Relaxed structures: amorphous Ge36As19S38.7Te6.3

A learned potential made each cell by melting and quenching, and set its density. DFT then relaxed only the atoms.

A cell of the glass (As16Ge29S31Te5), relaxed in r2SCAN-D3:
81
Lattice="12.8734 0 0 0 12.8734 0 0 0 12.8734" pbc="T T T"
As 9.624 7.922 0.782
Te 2.857 1.583 0.93
Ge 5.749 1.826 0.928
As 5.401 7.387 1.079
As 12.51 4.612 1.21
As 10.403 10.192 1.427
As 12.281 2.156 1.473
As 2.04 5.253 1.642
Ge 0.044 10.176 1.557
S 8.306 2.857 1.956
S 5.547 12.609 1.963
As 9.735 1.119 2.07
Ge 7.524 8.157 2.135
S 1.173 8.465 2.506
S 5.263 3.601 2.73
S 0.382 12.102 2.661
Ge 7.639 12.274 2.672
Ge 3.012 3.423 2.972
Ge 10.225 6.885 2.985
As 12.152 5.406 3.543
As 7.198 10.001 3.731
Te 7.867 6.266 3.977
S 3.382 10.949 3.982
Ge 7.341 3.227 4.091
S 11.009 8.528 4.286
Ge 2.036 9.289 4.436
S 10.976 3.743 4.497
S 7.77 0.613 4.745
Ge 12.565 11.782 4.748
S 10.357 11.897 4.7
Ge 9.352 9.87 4.855
S 2.197 3.512 4.999
S 4.318 1.026 5.18
S 3.089 7.732 5.603
S 0.182 0.67 5.945
S 0.426 9.992 5.862
Ge 3.106 11.94 6.108
Ge 6.148 0.318 6.218
Ge 4.194 3.154 6.329
Ge 10.786 1.051 6.61
Ge 10.893 4.385 6.651
Ge 6.611 9.108 6.8
S 11.748 6.415 6.957
S 8.83 9.762 6.99
S 5.378 11.29 6.989
S 8.807 4.082 7.219
Ge 1.746 7.943 7.502
S 6.881 1.481 7.965
S 11.885 2.99 8.085
S 6.275 5.99 8.257
S 3.3 2.222 8.39
S 2.786 5.947 8.507
S 10.479 12.628 8.587
Ge 8.417 6.902 8.801
Ge 12.571 11.951 8.831
As 2.696 9.844 9.001
Ge 9.666 2.971 9.152
Ge 11.875 6.489 9.205
Ge 5.156 1.655 9.404
As 6.731 9.817 9.393
Ge 4.715 6.45 9.725
Te 11.567 9.033 9.89
Ge 4.596 8.888 10.103
Ge 1.203 5.818 10.161
Te 10.063 5.326 10.648
S 7.959 8.381 10.576
S 6.284 3.175 10.688
S 4.658 12.763 10.706
Ge 1.164 9.214 10.773
S 1.27 3.766 11.004
Ge 6.557 11.577 11.414
Ge 4.907 4.744 11.498
As 12.264 12.173 11.464
S 1.695 7.249 11.808
As 11.64 1.73 12.035
As 10.028 11.226 12.087
As 9.376 0.717 12.542
As 1.292 11.009 12.471
Ge 2.827 3.925 12.63
Te 4.711 9.69 12.627
S 6.479 5.853 12.745

A cell of the glass (As14Ge28S30Te5), relaxed in r2SCAN-D3:
77
Lattice="12.6654 0 0 0 12.6654 0 0 0 12.6654" pbc="T T T"
S 4.916 11.907 0.177
S 8.285 10.784 0.381
Ge 2.043 9.399 0.532
Ge 11.218 9.27 0.75
Ge 0.091 12.378 0.78
Ge 9.514 12.412 1.228
S 1.807 1.218 1.339
S 0.431 8.094 1.302
S 5.007 5.358 1.377
Ge 6.261 10.328 1.464
S 8.587 4.916 1.835
Ge 6.857 6.691 1.794
Ge 3.519 12.269 1.79
Ge 12.056 4.722 2.022
S 1.57 5.216 1.956
S 9.729 8.156 2.107
Te 8.012 1.544 2.398
S 2.587 10.385 2.505
As 5.001 3.553 2.719
Ge 10.163 6.143 2.945
Te 11.488 11.556 2.885
S 11.862 2.722 3.167
Ge 6.454 12.181 3.206
Ge 2.627 3.946 3.436
S 4.413 0.437 3.638
As 1.183 1.875 3.631
As 6.842 6.26 4.344
Te 3.235 7.6 4.272
Ge 9.068 0.475 4.858
As 6.881 8.619 5.036
As 5.451 4.352 5.114
As 9.121 5.694 5.164
S 7.269 11.761 5.277
As 3.171 5.28 5.486
S 8.404 2.491 5.724
S 10.823 9.056 5.799
Ge 4.597 9.04 6.033
Ge 8.939 7.889 6.242
S 1.385 10.959 6.216
Ge 3.692 11.498 6.518
As 12.343 7.551 6.593
As 10.821 12.33 6.627
Te 0.538 2.372 7.038
S 5.182 1.487 7.112
Ge 7.234 2.133 7.575
Ge 0.952 9.399 7.686
As 8.817 11.44 7.833
As 10.776 1.604 8.036
S 4.539 7.88 7.957
As 4.364 4.836 8.384
S 8.956 7.576 8.479
S 7.306 4.105 8.618
Ge 11.126 7.019 8.712
S 3.973 11.216 8.832
Ge 4.008 2.388 8.878
As 2.118 5.863 8.927
S 8.232 0.663 8.979
Ge 3.062 9.211 9.036
Ge 1.846 1.004 9.111
Ge 0.518 4.064 9.111
S 11.035 4.812 9.155
Ge 12.186 10.122 9.585
S 9.988 10.899 9.765
Ge 11.697 12.663 9.944
S 11.959 8.07 10.546
S 5.222 1.817 10.714
S 0.905 2.555 10.687
Ge 4.955 5.454 10.749
Ge 6.583 3.565 10.755
Te 5.87 7.855 11.31
Ge 3.296 8.19 11.33
As 2.559 5.824 11.373
S 8.395 2.984 11.848
S 1.245 11.146 11.981
Ge 9.285 5.171 12.181
S 11.032 0.637 12.285
S 11.527 4.53 12.571

A cell of the glass (As16Ge29S31Te5), relaxed in r2SCAN-D3:
81
Lattice="12.8734 0 0 0 12.8734 0 0 0 12.8734" pbc="T T T"
As 11.629 8.908 0.544
Ge 6.267 6.629 0.69
Ge 9.832 12.117 0.831
S 3.323 1.49 1.097
As 9.326 9.652 1.061
Ge 7.54 0.065 1.198
Ge 1.607 4.479 1.412
S 5.672 8.707 1.367
Te 11.266 6.579 1.816
S 1.836 8.315 1.813
As 3.849 3.531 1.901
S 7.373 2.062 2.208
S 0.154 2.747 2.181
S 0.748 11.95 2.161
Ge 1.66 1.058 2.485
S 7.107 5.594 2.457
Ge 3.87 8.32 2.677
S 6.769 11.434 2.747
Ge 0.901 6.43 2.8
S 10.1 12.662 3.16
S 10.227 3.709 3.618
Ge 9.058 1.875 3.657
Ge 4.773 12.492 3.769
S 12.019 9.519 3.879
S 4.175 6.631 4.008
Ge 8.681 10.9 4.047
Ge 6.581 7.197 4.084
S 4.11 10.11 4.143
Ge 3.243 3.483 4.397
Ge 0.048 11.696 4.383
Ge 12.146 2.563 4.471
S 2.382 1.243 4.56
S 5.448 2.92 5.029
Ge 2.028 10.27 5.182
Ge 0.39 6.537 5.307
As 10.859 9.175 5.713
S 11.045 6.969 5.785
S 8.743 1.66 5.856
Ge 7.977 12.434 5.929
As 0.686 4.174 5.962
S 7.529 5.632 6.036
S 5.682 12.518 6.141
As 1.818 8.149 6.582
Ge 5.791 4.326 6.653
S 2.937 11.437 6.938
S 4.109 5.709 7.094
S 0.009 0.698 7.304
S 5.605 8.859 7.394
Te 12.743 9.404 7.803
Ge 6.019 10.977 7.84
As 12.105 4.328 7.96
S 8.184 11.577 8.015
Ge 1.093 11.797 8.115
Ge 8.326 6.062 8.289
Te 7.15 3.515 8.805
As 0.704 5.987 8.915
Ge 12.653 2.162 9.046
Ge 3.026 5.146 9.021
As 3.446 2.688 9.145
Ge 6.452 7.62 9.176
As 10.403 1.205 9.537
As 4.642 11.936 9.705
Ge 2.182 12.593 10.209
S 2.976 8.613 10.269
Ge 4.359 6.793 10.387
S 7.207 9.409 10.425
S 11.098 12.141 10.489
As 6.45 0.526 10.649
As 5.387 2.833 10.718
As 1.616 2.08 10.753
As 11.177 8.205 11.099
As 4.137 10.134 11.453
Te 9.521 2.383 11.709
Ge 8.849 8.583 11.741
Te 0.957 5.293 11.754
Ge 11.151 5.712 11.976
S 8.02 6.488 12.141
S 2.305 11.362 12.06
Ge 11.567 0.589 12.391
S 4.468 5.846 12.47
S 5.804 12.716 12.691

A cell of the glass (As14Ge28S30Te5), relaxed in r2SCAN-D3:
77
Lattice="12.6654 0 0 0 12.6654 0 0 0 12.6654" pbc="T T T"
Ge 1.826 9.5 0.078
S 7.477 4.039 0.338
S 1.625 4.48 0.339
Ge 6.885 11.779 0.342
Ge 4.912 4.03 0.375
As 1.156 0.715 0.687
As 3.69 0.473 0.94
As 9.892 0.857 0.922
S 4.88 6.315 0.895
As 9.714 11.1 1.319
Te 9.074 7.641 1.356
As 12.653 8.606 1.451
Ge 3.434 10.764 1.519
S 10.877 4.17 1.601
S 5.228 9.471 1.707
Ge 0.398 3.928 2.113
Ge 7.519 3.531 2.534
As 11.838 10.687 2.456
S 0.894 1.835 2.658
As 6.698 0.086 3.044
Ge 10.121 5.803 2.978
As 8.725 1.451 3.082
Te 4.938 3.406 3.107
Ge 4.696 6.246 3.099
Ge 1.718 7.987 3.29
Ge 6.237 8.918 3.778
As 7.989 10.846 3.801
S 1.021 5.147 3.896
S 8.201 5.138 3.929
Te 2.249 10.746 3.919
Ge 11.011 9.619 4.535
Ge 11.836 6.101 4.868
S 9.326 8.174 4.864
S 0.131 8.209 5.064
Te 4.5 10.245 5.489
Ge 6.355 1.081 5.967
S 10.996 11.169 6.117
Ge 8.759 11.441 6.078
S 6.279 3.461 6.283
S 2.966 6.86 6.466
S 8.528 0.844 6.784
S 2.556 3.5 6.798
S 3.179 0.423 7.239
Ge 8.76 7.95 7.163
S 9.72 4.548 7.36
Ge 11.457 5.983 7.452
S 7.79 10.068 7.609
Ge 3.78 8.634 7.78
Ge 2.628 5.345 8.037
S 10.898 8.048 8.02
As 5.176 0.604 8.265
Ge 1.993 1.999 8.35
As 5.592 3.093 8.335
Te 6.358 6.598 8.374
S 1.657 9.468 8.36
S 12.504 1.672 8.468
Ge 8.328 4.992 9.057
As 0.474 5.547 9.227
S 7.426 2.979 9.622
As 4.579 5.053 9.593
Ge 2.171 11.424 9.743
Ge 8.153 11.709 9.718
S 10.432 11.402 9.899
Ge 11.802 3.244 10.024
Ge 0.597 8.119 10.135
S 2.899 2.42 10.356
S 9.493 5.723 10.793
S 4.17 10.579 10.811
S 7.739 9.982 11.442
S 2.431 7.721 11.547
S 0.62 10.849 11.481
As 4.945 12.574 11.511
Ge 1.05 2.676 11.687
Ge 10.078 10.11 11.687
S 8.2 0.811 12.119
Ge 7.574 6.308 12.083
Ge 11.109 7.765 12.104

A cell of the glass (As16Ge29S32Te5), relaxed in r2SCAN-D3:
82
Lattice="12.9272 0 0 0 12.9272 0 0 0 12.9272" pbc="T T T"
Ge 0.389 11.328 0.088
S 10.154 5.229 0.418
Ge 12.067 6.282 0.53
S 2.152 8.247 0.607
S 1.038 5.034 0.761
S 5.526 8.881 0.942
As 5.98 1.329 1.05
Ge 3.57 9.883 1.021
Ge 6.961 11.992 1.355
Te 9.664 11.886 1.723
Ge 3.774 0.436 1.835
S 12.46 1.581 2.033
As 3.05 2.717 2.447
As 6.971 5.158 2.419
S 12.325 7.379 2.508
S 9.132 7.822 2.552
Ge 12.234 12.315 2.744
Ge 9.591 5.431 2.759
Ge 1.073 5.953 2.802
Ge 6.7 9.823 2.756
Ge 6.621 2.76 3.021
Ge 3.54 11.156 3.112
Ge 0.907 2.404 3.56
S 2.9 6.964 3.688
S 8.542 2.001 4.094
S 1.611 10.655 4.182
S 0.27 4.447 4.259
S 5.176 10.559 4.384
S 6.295 6.196 4.502
Te 4.508 2.579 4.6
Ge 9.522 8.387 4.615
S 11.573 9.498 4.892
Ge 2.002 8.56 5.006
S 11.64 0.096 5.219
S 8.225 10.036 5.332
As 0.685 1.122 5.721
As 12.73 7.733 5.815
S 9.776 6.535 5.856
Ge 8.072 1.995 6.25
Ge 7.57 6.235 6.276
S 6.489 0.492 6.689
S 3.36 8.699 6.775
Ge 11.822 11.089 6.771
As 12.736 3.082 7.024
Ge 2.873 12.714 7.048
S 7.306 3.993 7.086
Ge 9.303 10.588 7.266
As 2.096 3.964 7.49
S 9.65 1.694 7.788
As 6.982 8.154 7.784
S 12.799 8.388 7.945
Ge 7.462 12.057 8.213
Ge 1.896 9.36 8.312
S 8.975 8.771 8.612
S 1.659 11.539 8.642
As 2.456 1.796 8.669
S 5.576 10.993 8.708
As 12.918 1.644 9.015
Ge 8.783 3.523 8.969
S 4.964 5.731 9.044
Te 10.925 5.086 9.191
As 1.433 5.173 9.546
Ge 6.111 7.444 10.006
S 5.781 1.417 10.189
S 2.549 8.532 10.256
As 12.672 3.616 10.527
Ge 3.725 4.638 10.583
As 8.585 12.605 10.572
As 10.688 11.202 10.712
Ge 7.099 3.123 10.829
Ge 5.326 9.853 10.808
Ge 3.697 2.126 10.894
S 7.696 6.66 11.386
S 12.166 7.596 11.641
S 12.127 12.668 11.571
Te 9.209 1.843 11.881
Ge 0.949 9.095 11.859
As 7.451 10.956 12.004
Te 3.055 12.079 12.439
Ge 6.637 5.001 12.581
S 4.377 5.478 12.555
As 9.677 10.042 12.777

A cell of the glass (As14Ge28S30Te5), relaxed in r2SCAN-D3:
77
Lattice="12.6654 0 0 0 12.6654 0 0 0 12.6654" pbc="T T T"
S 11.156 6.416 0.047
S 8.199 0.691 0.136
Ge 1.655 2.596 0.586
Te 7.844 6.756 0.586
Ge 7.821 3.838 0.721
S 1.58 0.383 0.811
As 5.074 6.081 0.847
As 2.335 5.764 1.215
Ge 12.141 12.227 1.263
S 2.838 9.249 1.773
S 6.008 10.957 1.823
As 5.547 3.872 1.882
S 11.039 1.344 1.981
Ge 8.975 0.491 2.173
As 11.974 8.729 2.248
S 1.951 3.911 2.462
As 1.501 7.563 2.787
Ge 7.264 7.616 3.013
As 4.889 6.934 3.199
S 9.403 11.202 3.155
Ge 7.421 10.124 3.278
As 12.462 10.887 3.327
S 7.649 1.824 3.418
Ge 2.207 10.609 3.43
S 10.954 3.985 3.593
Ge 12.521 5.604 3.79
As 5.873 4.831 4.137
Te 3.421 0.077 4.258
As 8.21 5.793 4.34
Te 10.83 7.859 4.434
Ge 7.218 0.567 5.208
S 12.392 1.196 5.325
Ge 11.791 3.326 5.525
As 6.514 10.872 5.482
Te 2.579 8.951 5.568
S 0.713 4.847 5.845
Ge 1.788 0.979 6.221
S 5.584 1.697 6.339
S 9.058 0.578 6.455
S 6.034 8.088 6.499
As 0.063 8.279 6.526
Ge 7.695 6.524 6.616
As 11.907 10.669 6.64
S 10.164 3.657 7.018
Ge 8.255 11.312 7.254
S 9.527 7.584 7.505
Ge 3.362 10.747 7.453
Ge 5.045 0.059 7.808
Ge 2.652 2.922 7.824
As 1.124 11.794 7.804
As 10.23 10.335 8.498
Ge 5.532 8.099 8.7
Ge 11.358 4.214 8.826
Ge 7.258 5.281 8.758
S 0.517 2.59 8.902
S 6.781 11.89 8.942
Ge 12.441 6.56 8.988
S 3.701 9.303 9.173
S 3.823 1.243 9.292
S 5.171 5.987 9.272
Ge 7.932 2.884 9.412
Ge 8.67 7.205 9.65
Te 10.484 12.649 9.834
Ge 0.583 0.465 9.978
S 7.199 8.883 9.959
S 9.876 3.771 10.437
S 1.506 6.107 10.379
Ge 10.941 7.543 10.755
S 12.172 9.457 11.093
S 6.544 3.537 11.331
Ge 4.999 1.739 11.696
S 3.279 3.284 11.913
Ge 10.84 11.036 11.998
Ge 0.465 5.464 12.231
S 12.446 3.331 12.368
Ge 7.036 11.335 12.357
S 9.001 9.94 12.497
